Relaxed surfaces of CoTiO3 (R-3)

Miller indices refer to the conventional cell with roughly a = 5.1 Å, c = 13.9 Å. A slab's termination, or an adsorbate's site, needn't be the most stable one. Unless it was free, the lattice is the bulk crystal's, which may come from another functional.

A (10-14) slab with H added as an adsorbate (12 Co, 1 H, 36 O and 12 Ti atoms, net moment 0.4 μB), relaxed in r2SCAN with the first 38 atoms held:
61
Lattice="5.0514 0 0 0 14.8712 0 0 0 22.6681" pbc="T T F"
O 3.502 4.731 6.144
O 3.502 12.166 6.144
O 4.323 2.044 6.896
O 0.754 5.842 6.857
O 4.323 9.48 6.896
O 0.754 13.277 6.857
Ti 4.819 3.824 7.108
Ti 4.819 11.26 7.108
Co 4.972 0.131 7.329
Co 4.972 7.566 7.329
Ti 2.379 5.303 7.437
Ti 2.379 12.738 7.437
O 1.599 3.459 7.656
O 1.599 10.895 7.656
Co 2.579 1.734 7.757
Co 2.579 9.169 7.757
O 3.116 7.1 7.85
O 3.116 14.536 7.85
O 4.006 4.343 8.654
O 4.006 11.779 8.654
O 0.995 0.828 8.831
O 0.995 8.263 8.831
O 1.782 5.515 9.515
O 1.782 12.95 9.515
O 3.357 1.731 9.683
O 3.357 9.166 9.683
Ti 2.517 7.201 9.791
Ti 2.517 14.636 9.791
Co 2.532 3.569 9.904
Co 2.532 11.005 9.904
Co 5.045 5.01 10.264
Co 5.045 12.445 10.264
Ti 0.009 1.378 10.377
Ti 0.009 8.814 10.377
O 4.22 6.848 10.485
O 4.22 14.284 10.485
O 0.743 3.064 10.653
O 0.743 10.5 10.653
O 1.513 0.325 11.325
O 1.549 7.75 11.335
O 3.568 4.25 11.529
O 3.572 11.666 11.512
O 4.465 8.945 12.32
O 4.459 1.524 12.352
Co 5.013 6.897 12.404
Co 5 14.273 12.419
O 0.932 12.56 12.492
Ti 0.258 3.22 12.646
O 0.928 5.085 12.587
Ti 0.149 10.723 12.721
Co 2.62 0.894 12.821
Co 2.618 8.494 12.821
Ti 2.753 4.877 13.017
Ti 2.755 12.164 13.059
O 1.794 2.664 13.33
O 3.243 6.571 13.313
O 1.785 10.214 13.317
O 3.255 13.958 13.3
O 4.089 11.295 14.029
O 4.069 3.829 14.146
H 3.611 3.093 14.568

A (10-14) slab with H added as an adsorbate (12 Co, 1 H, 36 O and 12 Ti atoms, net moment 0.6 μB), relaxed in r2SCAN with the first 38 atoms held:
61
Lattice="5.0514 0 0 0 14.8712 0 0 0 22.6681" pbc="T T F"
O 3.502 4.731 6.144
O 3.502 12.166 6.144
O 4.323 2.044 6.896
O 0.754 5.842 6.857
O 4.323 9.48 6.896
O 0.754 13.277 6.857
Ti 4.819 3.824 7.108
Ti 4.819 11.26 7.108
Co 4.972 0.131 7.329
Co 4.972 7.566 7.329
Ti 2.379 5.303 7.437
Ti 2.379 12.738 7.437
O 1.599 3.459 7.656
O 1.599 10.895 7.656
Co 2.579 1.734 7.757
Co 2.579 9.169 7.757
O 3.116 7.1 7.85
O 3.116 14.536 7.85
O 4.006 4.343 8.654
O 4.006 11.779 8.654
O 0.995 0.828 8.831
O 0.995 8.263 8.831
O 1.782 5.515 9.515
O 1.782 12.95 9.515
O 3.357 1.731 9.683
O 3.357 9.166 9.683
Ti 2.517 7.201 9.791
Ti 2.517 14.636 9.791
Co 2.532 3.569 9.904
Co 2.532 11.005 9.904
Co 5.045 5.01 10.264
Co 5.045 12.445 10.264
Ti 0.009 1.378 10.377
Ti 0.009 8.814 10.377
O 4.22 6.848 10.485
O 4.22 14.284 10.485
O 0.743 3.064 10.653
O 0.743 10.5 10.653
O 1.573 0.327 11.339
O 1.523 7.767 11.334
O 3.563 4.238 11.517
O 3.562 11.613 11.54
O 4.463 1.507 12.337
O 4.462 8.939 12.346
Co 4.985 6.857 12.418
Co 5.04 14.331 12.379
O 0.915 5.142 12.484
O 0.93 12.542 12.511
Ti 0.125 3.306 12.722
Ti 0.111 10.715 12.708
Co 2.604 1.138 12.79
Co 2.606 8.402 12.836
Ti 2.737 4.762 13.057
Ti 2.674 11.984 13.052
O 1.762 2.816 13.336
O 3.233 6.549 13.29
O 1.801 10.212 13.293
O 3.213 13.979 13.497
O 4.071 3.881 14.029
O 4.091 11.305 14.053
H 3.522 14.018 14.411

A (10-14) slab (12 Co, 36 O and 12 Ti atoms), relaxed in r2SCAN with the first 38 atoms held:
60
Lattice="5.0514 0 0 0 14.8712 0 0 0 22.6681" pbc="T T F"
O 3.502 4.731 6.144
O 3.502 12.166 6.144
O 4.323 2.044 6.896
O 0.754 5.842 6.857
O 4.323 9.48 6.896
O 0.754 13.277 6.857
Ti 4.819 3.824 7.108
Ti 4.819 11.26 7.108
Co 4.972 0.131 7.329
Co 4.972 7.566 7.329
Ti 2.379 5.303 7.437
Ti 2.379 12.738 7.437
O 1.599 3.459 7.656
O 1.599 10.895 7.656
Co 2.579 1.734 7.757
Co 2.579 9.169 7.757
O 3.116 7.1 7.85
O 3.116 14.536 7.85
O 4.006 4.343 8.654
O 4.006 11.779 8.654
O 0.995 0.828 8.831
O 0.995 8.263 8.831
O 1.782 5.515 9.515
O 1.782 12.95 9.515
O 3.357 1.731 9.683
O 3.357 9.166 9.683
Ti 2.517 7.201 9.791
Ti 2.517 14.636 9.791
Co 2.532 3.569 9.904
Co 2.532 11.005 9.904
Co 5.045 5.01 10.264
Co 5.045 12.445 10.264
Ti 0.009 1.378 10.377
Ti 0.009 8.814 10.377
O 4.22 6.848 10.485
O 4.22 14.284 10.485
O 0.743 3.064 10.653
O 0.743 10.5 10.653
O 1.53 0.316 11.337
O 1.53 7.752 11.336
O 3.571 4.234 11.513
O 3.571 11.672 11.513
O 4.463 1.48 12.319
O 4.46 8.915 12.318
Co 4.996 6.846 12.412
Co 4.998 14.281 12.412
O 0.927 5.12 12.511
O 0.926 12.555 12.512
Ti 0.148 3.277 12.73
Ti 0.146 10.711 12.73
Co 2.607 1.014 12.839
Co 2.604 8.446 12.84
Ti 2.758 4.754 13.059
Ti 2.757 12.191 13.059
O 1.776 2.739 13.309
O 3.253 6.536 13.272
O 1.771 10.172 13.31
O 3.254 13.973 13.272
O 4.078 3.85 14.023
O 4.073 11.285 14.023
